Relaxed structures: I4/mmm TiGa3(112) on I4/mmm HfH2(101)

2 cells of TiGa3(112) on 6 of HfH2(101), with [1-10] along [10-1]; the film is strained by +4.1% and +1.5% in the plane and −1.0% along its normal. The learned potential PET-MAD placed the film on the substrate, for up to three pairs of terminations. DFT then relaxed up to 6 Å on each side of the interface, with the rest of the substrate held and the rest of the film rigid, and the same atoms of each slab alone.

The interface (36 Ga, 48 H, 24 Hf and 12 Ti atoms), relaxed in r2SCAN+rVV10:
120
Lattice="-4.6813 2.9256 0 -5.4853 -8.7769 0 0 0 36" pbc="T T F"
H -9.177 -4.435 6.576
H -5.922 -4.435 6.576
H -7.349 -1.51 6.576
H -4.094 -1.51 6.576
H -5.52 1.416 6.576
H -2.265 1.416 6.576
Hf -6.096 -6.366 7.388
Hf -7.522 -3.441 7.388
Hf -4.267 -3.441 7.388
Hf -5.694 -0.515 7.388
Hf -2.439 -0.515 7.388
Hf -3.865 2.41 7.388
H -7.742 -5.34 8.074
H -4.487 -5.34 8.074
H -5.913 -2.415 8.074
H -2.658 -2.415 8.074
H -4.085 0.511 8.074
H -0.83 0.511 8.074
H -6.327 -6.221 9.405
H -7.753 -3.295 9.405
H -4.498 -3.295 9.405
H -5.925 -0.37 9.405
H -2.67 -0.37 9.405
H -4.096 2.556 9.405
Hf -7.956 -5.203 10.14
Hf -4.701 -5.203 10.14
Hf -6.128 -2.277 10.14
Hf -2.873 -2.277 10.14
Hf -4.299 0.648 10.14
Hf -1.044 0.648 10.14
H -4.897 -7.113 10.81
H -6.324 -4.187 10.81
H -3.069 -4.187 10.81
H -4.495 -1.261 10.81
H -1.241 -1.261 10.81
H -2.667 1.664 10.81
H -6.707 -7.992 12.168
H -8.142 -5.068 12.175
H -4.884 -5.07 12.172
H -6.309 -2.16 12.163
H -3.058 -2.151 12.163
H -4.469 0.786 12.165
Hf -3.26 -4.054 12.844
Hf -4.705 -1.114 12.833
Hf -1.437 -1.12 12.835
Hf -8.329 -6.967 12.858
Hf -5.101 -6.958 12.856
Hf -6.519 -4.059 12.861
H -9.946 -5.967 13.515
H -4.866 -3.046 13.512
H -6.3 -0.11 13.525
H -3.045 -0.117 13.517
H -6.691 -5.963 13.597
H -8.118 -3.048 13.554
H -4.822 -1.021 14.843
H -1.555 -1.031 14.848
H -8.38 -6.878 14.906
H -5.149 -6.895 14.893
H -6.575 -4.035 14.925
H -3.349 -3.989 14.858
Hf -10.061 -5.874 15.562
Hf -8.189 -2.987 15.641
Hf -4.956 -2.928 15.575
Hf -3.203 -0.01 15.607
Hf -6.431 0 15.654
Hf -6.694 -5.951 15.774
H -3.335 -1.923 15.968
H -4.788 0.977 16.012
H -8.342 -4.936 16.107
H -6.543 -1.941 16.068
H -1.508 0.808 16.348
H -4.992 -4.798 16.36
Ga -4.347 -1.326 18.015
Ga -3.842 1.7 17.996
Ga -4.797 -7.123 18.07
Ga -6.738 -2.83 18.083
Ti -4.402 -4.316 18.186
Ti -1.633 0.097 18.177
Ga -1.99 -2.771 18.394
Ga -7.027 -5.747 18.477
Ti -8.816 -5.978 20.426
Ga -3.969 -5.954 20.425
Ga -3.718 -2.998 20.436
Ti -6.083 -1.599 20.434
Ga -1.138 -1.576 20.447
Ga -3.532 -0.141 20.371
Ga -6.452 -7.465 20.473
Ga -6.264 -4.447 20.492
Ti -5.716 -6.239 22.698
Ga -8.053 -4.771 22.677
Ga -3.198 -4.743 22.67
Ga -5.535 -3.271 22.695
Ti -2.987 -1.842 22.701
Ga -5.316 -0.362 22.668
Ga -0.419 -0.391 22.689
Ga -2.767 1.065 22.669
Ga -5.174 -7.945 24.922
Ga -7.505 -6.491 24.922
Ga -4.967 -5.019 24.919
Ti -7.31 -3.561 24.922
Ga -2.432 -3.557 24.922
Ga -4.763 -2.103 24.922
Ga -2.224 -0.63 24.919
Ti -4.568 0.827 24.922
Ga -4.408 -6.752 27.142
Ga -6.766 -5.277 27.145
Ga -1.665 -2.364 27.142
Ga -6.544 -2.347 27.064
Ga -4.023 -0.888 27.145
Ga -3.802 2.041 27.064
Ti -4.199 -3.797 27.264
Ti -1.456 0.592 27.264
Ti -8.577 -5.597 29.233
Ti -5.835 -1.208 29.233
Ga -3.555 -5.571 29.374
Ga -6.075 -3.992 29.379
Ga -0.813 -1.183 29.374
Ga -3.332 0.396 29.379
Ga -6.028 -6.722 29.487
Ga -3.285 -2.334 29.487

The strained slab of I4/mmm TiGa3(112) alone (36 Ga and 12 Ti atoms), relaxed in r2SCAN+rVV10:
48
Lattice="-4.6813 2.9256 0 -5.4853 -8.7769 0 0 0 25.6" pbc="T T F"
Ga -6.981 -3.032 7.05
Ga -4.241 1.353 7.05
Ga -4.764 -7.117 7.191
Ga -6.942 -5.755 7.191
Ga -2.023 -2.731 7.191
Ga -4.201 -1.368 7.191
Ti -4.468 -4.219 7.352
Ti -1.725 0.17 7.353
Ti -8.814 -5.965 9.296
Ti -6.071 -1.576 9.298
Ga -6.435 -7.367 9.501
Ga -3.93 -5.931 9.455
Ga -6.242 -4.486 9.455
Ga -3.693 -2.979 9.501
Ga -1.189 -1.543 9.455
Ga -3.5 -0.098 9.455
Ga -8.055 -4.748 11.647
Ga -5.312 -0.359 11.648
Ti -5.706 -6.197 11.711
Ga -3.151 -4.74 11.68
Ga -5.517 -3.262 11.679
Ti -2.963 -1.808 11.711
Ga -0.409 -0.352 11.68
Ga -2.774 1.126 11.679
Ga -5.158 -7.911 13.919
Ga -7.489 -6.457 13.919
Ga -4.951 -4.985 13.915
Ti -7.294 -3.527 13.919
Ga -2.415 -3.523 13.919
Ga -4.746 -2.068 13.919
Ga -2.208 -0.596 13.915
Ti -4.551 0.861 13.919
Ga -4.392 -6.718 16.139
Ga -6.749 -5.243 16.141
Ga -6.528 -2.313 16.061
Ga -1.649 -2.33 16.139
Ga -4.007 -0.854 16.141
Ga -3.785 2.075 16.061
Ti -4.183 -3.763 16.26
Ti -1.44 0.626 16.26
Ti -8.561 -5.563 18.229
Ti -5.818 -1.174 18.229
Ga -3.539 -5.537 18.37
Ga -6.058 -3.958 18.375
Ga -0.796 -1.149 18.37
Ga -3.316 0.43 18.375
Ga -6.011 -6.688 18.483
Ga -3.269 -2.3 18.483
